Relaxed crystal structures

Cu2InAlS4 (I-4), relaxed in r2SCANh:
{"group": "I-4", "cell": {"a": 5.41, "c": 10.796}, "sites": [["Cu", "2a", 0, 0, 0], ["Cu", "2c", 0, 0.5, 0.25], ["In", "2b", 0, 0, 0.5], ["Al", "2d", 0, 0.5, 0.75], ["S", "8g", 0.2323, 0.2424, 0.8676]]}

Cu16In8Al7SbS32 (P-4), relaxed in r2SCANh:
{"group": "P-4", "cell": {"a": 10.868, "c": 10.874}, "sites": [["Sb", "1a", 0, 0, 0], ["Al", "1c", 0.5, 0.5, 0], ["Al", "2g", 0, 0.5, 0.0004], ["Al", "4h", 0.2508, 0.2515, 0.4984], ["Cu", "1b", 0, 0, 0.5], ["Cu", "1d", 0.5, 0.5, 0.5], ["Cu", "2g", 0, 0.5, 0.4983], ["Cu", "4h", 0.2535, 0.2553, 0.0025], ["Cu", "4h", 0.0013, 0.2533, 0.255], ["Cu", "4h", 0.4994, 0.2502, 0.25], ["In", "4h", 0.0014, 0.2565, 0.744], ["In", "4h", 0.4983, 0.2505, 0.7499], ["S", "4h", 0.1479, 0.135, 0.8651], ["S", "4h", 0.6277, 0.1162, 0.8809], ["S", "4h", 0.128, 0.6161, 0.882], ["S", "4h", 0.6275, 0.6138, 0.8819], ["S", "4h", 0.1227, 0.1333, 0.3824], ["S", "4h", 0.6171, 0.1361, 0.3868], ["S", "4h", 0.1231, 0.6323, 0.3855], ["S", "4h", 0.6211, 0.6327, 0.3812]]}

Cu16In8Al8GeS31 (P1), relaxed in r2SCANh:
{"group": "P1", "cell": {"a": 10.904, "b": 10.846, "c": 10.796, "alpha": 90.77, "beta": 89.85, "gamma": 89.76}, "sites": [["Ge", "1a", 0.153, 0.1156, 0.8908], ["Al", "1a", 1.0003, 0.9943, 0.0017], ["Al", "1a", 0.5036, -0.0008, 0.0016], ["Al", "1a", -0.0016, 0.4954, -0.0051], ["Al", "1a", 0.5036, 0.5039, 0.0008], ["Al", "1a", 0.2467, 0.2554, 0.4977], ["Al", "1a", 0.7503, 0.251, 0.4992], ["Al", "1a", 0.25, 0.7522, 0.5016], ["Al", "1a", 0.7492, 0.7511, 0.5003], ["In", "1a", 1.007, 0.2387, 0.753], ["In", "1a", 0.5051, 0.2522, 0.7501], ["In", "1a", -0.0007, 0.7495, 0.752], ["In", "1a", 0.5024, 0.7468, 0.7493], ["In", "1a", 0.2473, -0.0034, 0.2489], ["In", "1a", 0.751, -0.0003, 0.2511], ["In", "1a", 0.2485, 0.4992, 0.2474], ["In", "1a", 0.75, 0.4986, 0.2498], ["Cu", "1a", 0.2737, 0.2583, 0.0058], ["Cu", "1a", 0.7536, 0.2507, -0.0012], ["Cu", "1a", 0.2466, 0.7482, 0.0028], ["Cu", "1a", 0.7536, 0.7468, 0.0034], ["Cu", "1a", -0.0005, 0.002, 0.5008], ["Cu", "1a", 0.5017, 0.0008, 0.4991], ["Cu", "1a", -0.0025, 0.5005, 0.498], ["Cu", "1a", 0.4989, 0.5016, 0.4986], ["Cu", "1a", 0.2776, -0.0066, 0.7389], ["Cu", "1a", 0.7527, -0.0002, 0.7496], ["Cu", "1a", 0.2465, 0.4979, 0.7456], ["Cu", "1a", 0.7522, 0.5013, 0.7482], ["Cu", "1a", 0.001, 0.2486, 0.2482], ["Cu", "1a", 0.5036, 0.2532, 0.2518], ["Cu", "1a", -0.0027, 0.745, 0.2553], ["Cu", "1a", 0.4998, 0.7504, 0.2513], ["S", "1a", 0.6277, 0.1155, 0.8828], ["S", "1a", 0.1269, 0.6143, 0.8821], ["S", "1a", 0.6306, 0.6176, 0.8831], ["S", "1a", 0.3776, 0.3922, 0.8786], ["S", "1a", 0.87, 0.3832, 0.8777], ["S", "1a", 0.3731, 0.8807, 0.8866], ["S", "1a", 0.8679, 0.8805, 0.8841], ["S", "1a", 0.1185, 0.3648, 0.1101], ["S", "1a", 0.6157, 0.3723, 0.1161], ["S", "1a", 0.1116, 0.864, 0.1247], ["S", "1a", 0.6167, 0.8703, 0.1191], ["S", "1a", 0.3893, 0.1248, 0.1248], ["S", "1a", 0.8821, 0.1265, 0.1184], ["S", "1a", 0.383, 0.6289, 0.1187], ["S", "1a", 0.886, 0.6234, 0.119], ["S", "1a", 0.1216, 0.1339, 0.382], ["S", "1a", 0.621, 0.1348, 0.3825], ["S", "1a", 0.1225, 0.6339, 0.3847], ["S", "1a", 0.6217, 0.6345, 0.3824], ["S", "1a", 0.3765, 0.368, 0.3802], ["S", "1a", 0.8776, 0.3653, 0.3803], ["S", "1a", 0.3765, 0.867, 0.384], ["S", "1a", 0.877, 0.866, 0.3845], ["S", "1a", 0.1289, 0.3807, 0.6133], ["S", "1a", 0.6333, 0.3813, 0.6156], ["S", "1a", 0.1339, 0.8837, 0.6237], ["S", "1a", 0.6318, 0.8788, 0.6188], ["S", "1a", 0.37, 0.1294, 0.6121], ["S", "1a", 0.8616, 0.123, 0.615], ["S", "1a", 0.3641, 0.6232, 0.618], ["S", "1a", 0.8657, 0.6241, 0.6165]]}

Cu15In8Al8RhS32 (P2), relaxed in r2SCANh:
{"group": "P2", "cell": {"a": 10.869, "b": 10.752, "c": 10.896, "beta": 90.39}, "sites": [["Cu", "1a", 0, 0, 0], ["Cu", "1b", 0, 0.0039, 0.5], ["Cu", "1c", 0.5, 0.003, 0], ["Cu", "2e", 0.0012, 0.7521, 0.2506], ["Cu", "2e", 0.2492, 0.2546, 0.4993], ["Cu", "2e", 0.2496, 0.2549, 0.0015], ["Cu", "2e", 0.25, 0.5051, 0.7497], ["Cu", "2e", 0.2511, 0.5035, 0.2512], ["Cu", "2e", 0.4985, 0.7562, 0.2525], ["In", "2e", 0.0003, 0.2543, 0.7502], ["In", "2e", 0.2503, 0.7524, 0.0012], ["In", "2e", 0.2516, 0.7567, 0.5003], ["In", "2e", 0.498, 0.2548, 0.7531], ["Al", "1a", 0, 0.5038, 0], ["Al", "1b", 0, 0.5053, 0.5], ["Al", "1c", 0.5, 0.5056, 0], ["Al", "1d", 0.5, 0.5035, 0.5], ["Al", "2e", 0.2435, 0.0013, 0.7572], ["Al", "2e", 0.2507, 0.0041, 0.2502], ["Rh", "1d", 0.5, 0.0355, 0.5], ["S", "2e", 0.1156, 0.621, 0.8724], ["S", "2e", 0.1178, 0.6212, 0.3732], ["S", "2e", 0.1203, 0.8848, 0.6348], ["S", "2e", 0.123, 0.8846, 0.135], ["S", "2e", 0.128, 0.3869, 0.1171], ["S", "2e", 0.1276, 0.3868, 0.6161], ["S", "2e", 0.1303, 0.1215, 0.8827], ["S", "2e", 0.1338, 0.1208, 0.3774], ["S", "2e", 0.3522, 0.1256, 0.634], ["S", "2e", 0.3664, 0.1207, 0.1217], ["S", "2e", 0.3706, 0.3879, 0.886], ["S", "2e", 0.3734, 0.3839, 0.3835], ["S", "2e", 0.3773, 0.8844, 0.8669], ["S", "2e", 0.3806, 0.89, 0.3685], ["S", "2e", 0.3844, 0.6211, 0.6275], ["S", "2e", 0.3852, 0.6215, 0.1298]]}

Cu15In8GaAl8S32 (P-4), relaxed in r2SCANh:
{"group": "P-4", "cell": {"a": 10.933, "c": 10.769}, "sites": [["Ga", "1b", 0, 0, 0.5], ["Al", "1a", 0, 0, 0], ["Al", "1c", 0.5, 0.5, 0], ["Al", "2g", 0, 0.5, 0.0001], ["Al", "4h", 0.2586, 0.2573, 0.4981], ["Cu", "1d", 0.5, 0.5, 0.5], ["Cu", "2g", 0, 0.5, 0.4994], ["Cu", "4h", 0.2501, 0.2495, 0.0003], ["Cu", "4h", -0.0069, 0.2548, 0.2457], ["Cu", "4h", 0.5019, 0.2505, 0.2483], ["In", "4h", 0.0001, 0.2557, 0.7518], ["In", "4h", 0.5019, 0.2501, 0.7518], ["S", "4h", 0.1267, 0.1178, 0.882], ["S", "4h", 0.628, 0.1154, 0.8843], ["S", "4h", 0.1293, 0.6137, 0.8841], ["S", "4h", 0.6278, 0.6173, 0.8836], ["S", "4h", 0.1411, 0.1568, 0.3627], ["S", "4h", 0.6209, 0.1351, 0.3836], ["S", "4h", 0.1241, 0.6326, 0.3828], ["S", "4h", 0.615, 0.6287, 0.3798]]}

Cu16AuIn8Al7S32 (P-4), relaxed in r2SCANh:
{"group": "P-4", "cell": {"a": 10.839, "c": 10.813}, "sites": [["Au", "1a", 0, 0, 0], ["Al", "1c", 0.5, 0.5, 0], ["Al", "2g", 0, 0.5, -0.001], ["Al", "4h", 0.249, 0.2505, 0.4983], ["Cu", "1b", 0, 0, 0.5], ["Cu", "1d", 0.5, 0.5, 0.5], ["Cu", "2g", 0, 0.5, 0.5005], ["Cu", "4h", 0.2517, 0.2532, -0.0024], ["Cu", "4h", -0.003, 0.2535, 0.2527], ["Cu", "4h", 0.499, 0.2483, 0.2517], ["In", "4h", 0.004, 0.2479, 0.7518], ["In", "4h", 0.4992, 0.2508, 0.7504], ["S", "4h", 0.143, 0.1237, 0.8755], ["S", "4h", 0.6281, 0.1168, 0.882], ["S", "4h", 0.1281, 0.6171, 0.8817], ["S", "4h", 0.6288, 0.6133, 0.8812], ["S", "4h", 0.1211, 0.1337, 0.3809], ["S", "4h", 0.6205, 0.1337, 0.3844], ["S", "4h", 0.1225, 0.6319, 0.3852], ["S", "4h", 0.621, 0.6333, 0.382]]}

Cu16In8Al7ReS32 (P-4), relaxed in r2SCANh:
{"group": "P-4", "cell": {"a": 10.814, "c": 10.817}, "sites": [["Re", "1a", 0, 0, 0], ["Al", "1c", 0.5, 0.5, 0], ["Al", "2g", 0, 0.5, -0.0009], ["Al", "4h", 0.2498, 0.2505, 0.4994], ["Cu", "1b", 0, 0, 0.5], ["Cu", "1d", 0.5, 0.5, 0.5], ["Cu", "2g", 0, 0.5, 0.4974], ["Cu", "4h", 0.2501, 0.2491, -0.0025], ["Cu", "4h", -0.0019, 0.2488, 0.2494], ["Cu", "4h", 0.499, 0.2502, 0.2499], ["In", "4h", 0.0024, 0.2515, 0.748], ["In", "4h", 0.5005, 0.2494, 0.7507], ["S", "4h", 0.1297, 0.1164, 0.8825], ["S", "4h", 0.6295, 0.1159, 0.8831], ["S", "4h", 0.1286, 0.6167, 0.882], ["S", "4h", 0.629, 0.6161, 0.8821], ["S", "4h", 0.1214, 0.1339, 0.382], ["S", "4h", 0.6186, 0.1349, 0.3846], ["S", "4h", 0.1217, 0.6348, 0.3815], ["S", "4h", 0.6212, 0.6332, 0.3821]]}

TlCu12In6Al5S24 (C2), relaxed in r2SCANh:
{"group": "C2", "cell": {"a": 17.135, "b": 10.892, "c": 10.898, "beta": 108.54}, "sites": [["Tl", "2a", 0, 0.0008, 0], ["Al", "2b", 0, -0.0001, 0.5], ["Al", "4c", 0.3319, 0.0018, 0.1669], ["Al", "4c", 0.3341, -0.0007, 0.6667], ["Cu", "2a", 0, 0.5007, 0], ["Cu", "2b", 0, 0.4988, 0.5], ["Cu", "4c", 0.3339, 0.5002, 0.1726], ["Cu", "4c", 0.3302, 0.4993, 0.6616], ["Cu", "4c", 0.1699, 0.2577, 0.0844], ["Cu", "4c", 0.1658, 0.2494, 0.5817], ["Cu", "4c", 0.4997, 0.2443, 0.2538], ["In", "4c", 0.1693, 0.746, 0.086], ["In", "4c", 0.1667, 0.7497, 0.583], ["In", "4c", 0.4994, 0.7546, 0.2537], ["S", "4c", 0.0855, 0.8693, 0.186], ["S", "4c", 0.0768, 0.8808, 0.6659], ["S", "4c", 0.4089, 0.8853, 0.3348], ["S", "4c", 0.4113, 0.8831, 0.8338], ["S", "4c", 0.7426, 0.8808, 0.498], ["S", "4c", 0.7472, 0.8865, 0.0004], ["S", "4c", 0.9045, 0.1322, 0.0807], ["S", "4c", 0.9151, 0.1175, 0.5747], ["S", "4c", 0.2466, 0.1197, 0.24], ["S", "4c", 0.2469, 0.1155, 0.7358], ["S", "4c", 0.5814, 0.1148, 0.4096], ["S", "4c", 0.5822, 0.1176, 0.9072]]}

Cu16HgIn8Al8S31 (P1), relaxed in r2SCANh:
{"group": "P1", "cell": {"a": 10.771, "b": 10.907, "c": 10.885, "alpha": 90.99, "beta": 90.4, "gamma": 89.65}, "sites": [["Hg", "1a", 0.1373, 0.1016, 0.8992], ["Al", "1a", 1.001, 0.9726, 0.0237], ["Al", "1a", 0.5004, 0.0002, -0.002], ["Al", "1a", -0.0047, 0.4974, -0.0044], ["Al", "1a", 0.5032, 0.5014, -0.0014], ["Al", "1a", 0.251, 0.2578, 0.4924], ["Al", "1a", 0.7509, 0.2498, 0.5011], ["Al", "1a", 0.2503, 0.7513, 0.4996], ["Al", "1a", 0.7475, 0.7515, 0.5016], ["In", "1a", 1.0324, 0.2574, 0.7422], ["In", "1a", 0.5069, 0.2522, 0.7496], ["In", "1a", -0.0004, 0.7499, 0.7523], ["In", "1a", 0.503, 0.7508, 0.7501], ["In", "1a", 0.2473, -0.0041, 0.2511], ["In", "1a", 0.7457, -0.0007, 0.2542], ["In", "1a", 0.2501, 0.5022, 0.249], ["In", "1a", 0.747, 0.4974, 0.2498], ["Cu", "1a", 0.2781, 0.2799, 0.0233], ["Cu", "1a", 0.7592, 0.2475, -0.0032], ["Cu", "1a", 0.2487, 0.7469, 0.0009], ["Cu", "1a", 0.7481, 0.7483, 0.0023], ["Cu", "1a", -0.0034, 0.0066, 0.5018], ["Cu", "1a", 0.5022, 0.0015, 0.502], ["Cu", "1a", -0.0105, 0.5056, 0.4923], ["Cu", "1a", 0.4998, 0.5013, 0.4982], ["Cu", "1a", 0.2819, -0.0185, 0.7211], ["Cu", "1a", 0.7582, 0.0039, 0.7501], ["Cu", "1a", 0.2494, 0.5025, 0.7443], ["Cu", "1a", 0.7537, 0.499, 0.7498], ["Cu", "1a", -0.0014, 0.246, 0.2482], ["Cu", "1a", 0.5018, 0.2501, 0.2432], ["Cu", "1a", -0.0124, 0.7389, 0.2616], ["Cu", "1a", 0.499, 0.7509, 0.2505], ["S", "1a", 0.6284, 0.1147, 0.8828], ["S", "1a", 0.127, 0.6135, 0.8821], ["S", "1a", 0.6291, 0.6159, 0.8815], ["S", "1a", 0.3732, 0.3889, 0.877], ["S", "1a", 0.8738, 0.3795, 0.876], ["S", "1a", 0.3665, 0.8834, 0.8831], ["S", "1a", 0.868, 0.8789, 0.8871], ["S", "1a", 0.1128, 0.3707, 0.1176], ["S", "1a", 0.6176, 0.3685, 0.112], ["S", "1a", 0.1168, 0.8468, 0.1388], ["S", "1a", 0.6121, 0.8714, 0.1178], ["S", "1a", 0.3796, 0.1251, 0.117], ["S", "1a", 0.8817, 0.1189, 0.1215], ["S", "1a", 0.3849, 0.6274, 0.1174], ["S", "1a", 0.8796, 0.6242, 0.1188], ["S", "1a", 0.1212, 0.134, 0.3821], ["S", "1a", 0.617, 0.1358, 0.3829], ["S", "1a", 0.1218, 0.6327, 0.3844], ["S", "1a", 0.6196, 0.6343, 0.3821], ["S", "1a", 0.3824, 0.3676, 0.3755], ["S", "1a", 0.8756, 0.3639, 0.3796], ["S", "1a", 0.3792, 0.8672, 0.3851], ["S", "1a", 0.8748, 0.8669, 0.3869], ["S", "1a", 0.1378, 0.3959, 0.5972], ["S", "1a", 0.6331, 0.3814, 0.6162], ["S", "1a", 0.1302, 0.8794, 0.6172], ["S", "1a", 0.6342, 0.8817, 0.6215], ["S", "1a", 0.3684, 0.1305, 0.613], ["S", "1a", 0.8681, 0.1295, 0.6208], ["S", "1a", 0.3675, 0.6246, 0.6169], ["S", "1a", 0.8636, 0.6233, 0.6179]]}

Cu16PdIn8Al8S31 (P1), relaxed in r2SCANh:
{"group": "P1", "cell": {"a": 10.769, "b": 10.85, "c": 10.795, "alpha": 89.84, "beta": 90.27, "gamma": 89.72}, "sites": [["Pd", "1a", 0.1843, 0.0887, 0.9107], ["Al", "1a", 1.0027, 1.0041, -0.0042], ["Al", "1a", 0.5006, 0.001, -0.0015], ["Al", "1a", -0.0034, 0.4987, -0.003], ["Al", "1a", 0.5031, 0.503, 0.0004], ["Al", "1a", 0.2462, 0.2535, 0.5012], ["Al", "1a", 0.7549, 0.2484, 0.5052], ["Al", "1a", 0.2493, 0.7478, 0.498], ["Al", "1a", 0.7495, 0.7497, 0.5008], ["In", "1a", 1.0297, 0.2178, 0.7806], ["In", "1a", 0.5039, 0.2525, 0.7505], ["In", "1a", -0.0018, 0.7506, 0.7521], ["In", "1a", 0.4987, 0.7491, 0.7488], ["In", "1a", 0.2449, -0.002, 0.252], ["In", "1a", 0.7504, 0.0014, 0.25], ["In", "1a", 0.2505, 0.5028, 0.2509], ["In", "1a", 0.75, 0.4983, 0.2515], ["Cu", "1a", 0.2702, 0.2826, 0.0211], ["Cu", "1a", 0.7539, 0.2532, -0.0018], ["Cu", "1a", 0.246, 0.7489, 0.0022], ["Cu", "1a", 0.7496, 0.7513, 0.0007], ["Cu", "1a", -0.0059, 0.0037, 0.5009], ["Cu", "1a", 0.5025, 0.0003, 0.4981], ["Cu", "1a", 0.0007, 0.4948, 0.5064], ["Cu", "1a", 0.5001, 0.4992, 0.4994], ["Cu", "1a", 0.2739, -0.021, 0.7192], ["Cu", "1a", 0.7518, 0.0015, 0.7486], ["Cu", "1a", 0.2439, 0.5001, 0.7448], ["Cu", "1a", 0.7554, 0.4961, 0.7521], ["Cu", "1a", -0.0021, 0.2484, 0.2508], ["Cu", "1a", 0.4972, 0.2502, 0.248], ["Cu", "1a", -0.0028, 0.747, 0.2515], ["Cu", "1a", 0.5002, 0.7509, 0.2504], ["S", "1a", 0.6296, 0.1164, 0.8834], ["S", "1a", 0.1284, 0.6156, 0.883], ["S", "1a", 0.6313, 0.617, 0.8814], ["S", "1a", 0.3746, 0.3908, 0.8786], ["S", "1a", 0.8796, 0.3765, 0.8777], ["S", "1a", 0.3666, 0.8858, 0.8837], ["S", "1a", 0.8703, 0.8844, 0.8841], ["S", "1a", 0.1131, 0.374, 0.1219], ["S", "1a", 0.6164, 0.3704, 0.1172], ["S", "1a", 0.1129, 0.8691, 0.1197], ["S", "1a", 0.615, 0.8725, 0.118], ["S", "1a", 0.3774, 0.1263, 0.114], ["S", "1a", 0.884, 0.1285, 0.1174], ["S", "1a", 0.3847, 0.63, 0.1177], ["S", "1a", 0.8821, 0.6271, 0.1175], ["S", "1a", 0.1202, 0.1336, 0.3839], ["S", "1a", 0.6226, 0.1358, 0.3827], ["S", "1a", 0.119, 0.6307, 0.3846], ["S", "1a", 0.621, 0.6335, 0.3827], ["S", "1a", 0.3779, 0.3659, 0.3825], ["S", "1a", 0.8797, 0.3653, 0.3843], ["S", "1a", 0.3785, 0.8659, 0.3828], ["S", "1a", 0.8777, 0.8657, 0.3831], ["S", "1a", 0.1285, 0.3696, 0.6254], ["S", "1a", 0.6358, 0.3798, 0.6176], ["S", "1a", 0.1301, 0.8757, 0.6128], ["S", "1a", 0.6334, 0.8786, 0.6188], ["S", "1a", 0.3711, 0.1258, 0.6142], ["S", "1a", 0.872, 0.1244, 0.6258], ["S", "1a", 0.3653, 0.6196, 0.6172], ["S", "1a", 0.8667, 0.6212, 0.6186]]}

Cu16In8Al7TcS32 (P-4), relaxed in r2SCANh:
{"group": "P-4", "cell": {"a": 10.817, "c": 10.811}, "sites": [["Tc", "1a", 0, 0, 0], ["Al", "1c", 0.5, 0.5, 0], ["Al", "2g", 0, 0.5, -0.0008], ["Al", "4h", 0.2495, 0.2503, 0.4994], ["Cu", "1b", 0, 0, 0.5], ["Cu", "1d", 0.5, 0.5, 0.5], ["Cu", "2g", 0, 0.5, 0.4983], ["Cu", "4h", 0.2497, 0.249, -0.0027], ["Cu", "4h", -0.0024, 0.2489, 0.2495], ["Cu", "4h", 0.4992, 0.2502, 0.2501], ["In", "4h", 0.0021, 0.2508, 0.7489], ["In", "4h", 0.5004, 0.2493, 0.7507], ["S", "4h", 0.1303, 0.1165, 0.8822], ["S", "4h", 0.6294, 0.1158, 0.8831], ["S", "4h", 0.1287, 0.6167, 0.8819], ["S", "4h", 0.6289, 0.6161, 0.8822], ["S", "4h", 0.1212, 0.1339, 0.3818], ["S", "4h", 0.6193, 0.1346, 0.384], ["S", "4h", 0.1215, 0.6345, 0.382], ["S", "4h", 0.6214, 0.6333, 0.3822]]}

Cu16In8Al7ReS32 (P-4), relaxed in HSE06:
{"group": "P-4", "cell": {"a": 10.886, "c": 10.851}, "sites": [["Re", "1a", 0, 0, 0], ["Al", "1c", 0.5, 0.5, 0], ["Al", "2g", 0, 0.5, -0.0007], ["Al", "4h", 0.25, 0.2505, 0.4995], ["Cu", "1b", 0, 0, 0.5], ["Cu", "1d", 0.5, 0.5, 0.5], ["Cu", "2g", 0, 0.5, 0.498], ["Cu", "4h", 0.2502, 0.2493, -0.0018], ["Cu", "4h", -0.0012, 0.2491, 0.2498], ["Cu", "4h", 0.4989, 0.2503, 0.2498], ["In", "4h", 0.0019, 0.2517, 0.7479], ["In", "4h", 0.5005, 0.2495, 0.7507], ["S", "4h", 0.1278, 0.1166, 0.8821], ["S", "4h", 0.6277, 0.1161, 0.8829], ["S", "4h", 0.127, 0.6168, 0.882], ["S", "4h", 0.6273, 0.6162, 0.8821], ["S", "4h", 0.1232, 0.1338, 0.3821], ["S", "4h", 0.6204, 0.1349, 0.3842], ["S", "4h", 0.1233, 0.6345, 0.3815], ["S", "4h", 0.6229, 0.6331, 0.382]]}

Cu16In8Al8SnS31 (P1), relaxed in r2SCANh:
{"group": "P1", "cell": {"a": 10.884, "b": 10.862, "c": 10.833, "alpha": 90.7, "beta": 89.85, "gamma": 89.73}, "sites": [["Sn", "1a", 0.1643, 0.1168, 0.889], ["Al", "1a", 0.9971, 0.9897, 0.0052], ["Al", "1a", 0.5036, -0.001, 0.0012], ["Al", "1a", -0.0018, 0.496, -0.0045], ["Al", "1a", 0.5053, 0.5054, 0.001], ["Al", "1a", 0.2462, 0.2565, 0.4967], ["Al", "1a", 0.7484, 0.251, 0.4986], ["Al", "1a", 0.25, 0.7504, 0.5004], ["Al", "1a", 0.7492, 0.751, 0.5001], ["In", "1a", 0.0034, 0.2438, 0.7479], ["In", "1a", 0.5039, 0.2527, 0.7509], ["In", "1a", -0.001, 0.7496, 0.7519], ["In", "1a", 0.5042, 0.7446, 0.7489], ["In", "1a", 0.2466, -0.004, 0.2501], ["In", "1a", 0.7492, -0.0001, 0.2524], ["In", "1a", 0.2496, 0.5006, 0.2476], ["In", "1a", 0.7499, 0.4987, 0.2501], ["Cu", "1a", 0.2863, 0.2704, 0.0188], ["Cu", "1a", 0.7535, 0.2501, -0.0013], ["Cu", "1a", 0.2465, 0.7484, 0.0025], ["Cu", "1a", 0.7526, 0.7467, 0.0043], ["Cu", "1a", -0.0013, 0.0031, 0.5007], ["Cu", "1a", 0.501, -0.0013, 0.4995], ["Cu", "1a", -0.0044, 0.5015, 0.4957], ["Cu", "1a", 0.4993, 0.5014, 0.4988], ["Cu", "1a", 0.2889, -0.019, 0.7251], ["Cu", "1a", 0.7516, -0.0001, 0.7499], ["Cu", "1a", 0.2457, 0.4987, 0.7452], ["Cu", "1a", 0.7523, 0.5012, 0.7468], ["Cu", "1a", 0.0002, 0.2477, 0.2476], ["Cu", "1a", 0.5041, 0.2546, 0.2524], ["Cu", "1a", -0.0042, 0.744, 0.2564], ["Cu", "1a", 0.5003, 0.7506, 0.2511], ["S", "1a", 0.6277, 0.1161, 0.8828], ["S", "1a", 0.1273, 0.6148, 0.8821], ["S", "1a", 0.6331, 0.6175, 0.8832], ["S", "1a", 0.3786, 0.3956, 0.8786], ["S", "1a", 0.8684, 0.3845, 0.8786], ["S", "1a", 0.3739, 0.8787, 0.8852], ["S", "1a", 0.8654, 0.8788, 0.8838], ["S", "1a", 0.1184, 0.3662, 0.1123], ["S", "1a", 0.6163, 0.3721, 0.1163], ["S", "1a", 0.112, 0.8608, 0.1273], ["S", "1a", 0.6167, 0.8698, 0.1191], ["S", "1a", 0.3915, 0.124, 0.1282], ["S", "1a", 0.8804, 0.1257, 0.1192], ["S", "1a", 0.3837, 0.6303, 0.1185], ["S", "1a", 0.8852, 0.6242, 0.1195], ["S", "1a", 0.1205, 0.1341, 0.382], ["S", "1a", 0.6188, 0.1346, 0.383], ["S", "1a", 0.1218, 0.6331, 0.3839], ["S", "1a", 0.621, 0.6344, 0.3824], ["S", "1a", 0.3776, 0.3689, 0.3802], ["S", "1a", 0.8773, 0.3648, 0.38], ["S", "1a", 0.3772, 0.8662, 0.3838], ["S", "1a", 0.8771, 0.8664, 0.3846], ["S", "1a", 0.129, 0.3845, 0.6103], ["S", "1a", 0.6327, 0.3818, 0.6161], ["S", "1a", 0.1335, 0.8822, 0.6209], ["S", "1a", 0.6319, 0.8788, 0.6188], ["S", "1a", 0.3714, 0.1302, 0.6099], ["S", "1a", 0.8595, 0.1225, 0.6141], ["S", "1a", 0.3647, 0.6222, 0.6178], ["S", "1a", 0.8659, 0.6236, 0.6162]]}

TlCu12In6Al5S24 (P1), relaxed in r2SCANh:
{"group": "P1", "cell": {"a": 10.152, "b": 10.152, "c": 10.896, "alpha": 105.56, "beta": 105.56, "gamma": 64.88}, "sites": [["Al", "1a", 0.0003, 0.9997, 0.5], ["Al", "1a", 0.333, 0.3327, 0.1661], ["Al", "1a", 0.6694, 0.6679, 0.834], ["Al", "1a", 0.3358, 0.3345, 0.6665], ["Al", "1a", 0.6694, 0.6638, 0.3324], ["S", "1a", 0.2128, 0.9557, 0.1808], ["S", "1a", 0.0467, 0.7879, 0.8204], ["S", "1a", 0.1917, 0.959, 0.6691], ["S", "1a", 0.0447, 0.8039, 0.3342], ["S", "1a", 0.527, 0.2925, 0.3335], ["S", "1a", 0.7081, 0.4748, 0.6656], ["S", "1a", 0.5298, 0.2928, 0.8332], ["S", "1a", 0.7083, 0.4705, 0.1653], ["S", "1a", 0.8639, 0.6236, 0.4983], ["S", "1a", 0.3759, 0.1436, 0.4983], ["S", "1a", 0.8635, 0.6302, 0.0012], ["S", "1a", 0.3704, 0.1381, 0.9993], ["S", "1a", 0.7817, 0.035, 0.0804], ["S", "1a", 0.9648, 0.2205, 0.9211], ["S", "1a", 0.7978, 0.0316, 0.5739], ["S", "1a", 0.9695, 0.202, 0.426], ["S", "1a", 0.1295, 0.3665, 0.2395], ["S", "1a", 0.6417, 0.871, 0.7641], ["S", "1a", 0.1332, 0.3619, 0.7365], ["S", "1a", 0.6391, 0.8678, 0.2631], ["S", "1a", 0.4685, 0.69, 0.4041], ["S", "1a", 0.3052, 0.5352, 0.5915], ["S", "1a", 0.4668, 0.6989, 0.9071], ["S", "1a", 0.3027, 0.5341, 0.0915], ["Cu", "1a", 0.502, 0.4992, -0.001], ["Cu", "1a", 0.5034, 0.497, 0.4992], ["Cu", "1a", 0.8368, 0.8318, 0.1718], ["Cu", "1a", 0.1673, 0.1661, 0.8298], ["Cu", "1a", 0.8345, 0.8294, 0.6635], ["Cu", "1a", 0.1696, 0.1702, 0.3364], ["Cu", "1a", 0.9155, 0.4238, 0.0848], ["Cu", "1a", 0.5783, 0.0856, 0.9166], ["Cu", "1a", 0.9183, 0.4155, 0.5822], ["Cu", "1a", 0.5857, 0.0833, 0.417], ["Cu", "1a", 0.256, 0.7435, 0.2509], ["Cu", "1a", 0.2563, 0.7462, 0.748], ["In", "1a", 0.4242, 0.9149, 0.0854], ["In", "1a", 0.0859, 0.5762, 0.9144], ["Tl", "1a", 0.4183, 0.916, 0.5824], ["In", "1a", 0.0859, 0.5828, 0.4171], ["In", "1a", 0.7484, 0.2532, 0.2533], ["In", "1a", 0.748, 0.2534, 0.7463], ["In", "1a", 1.0014, -0.0003, 0.0003]]}
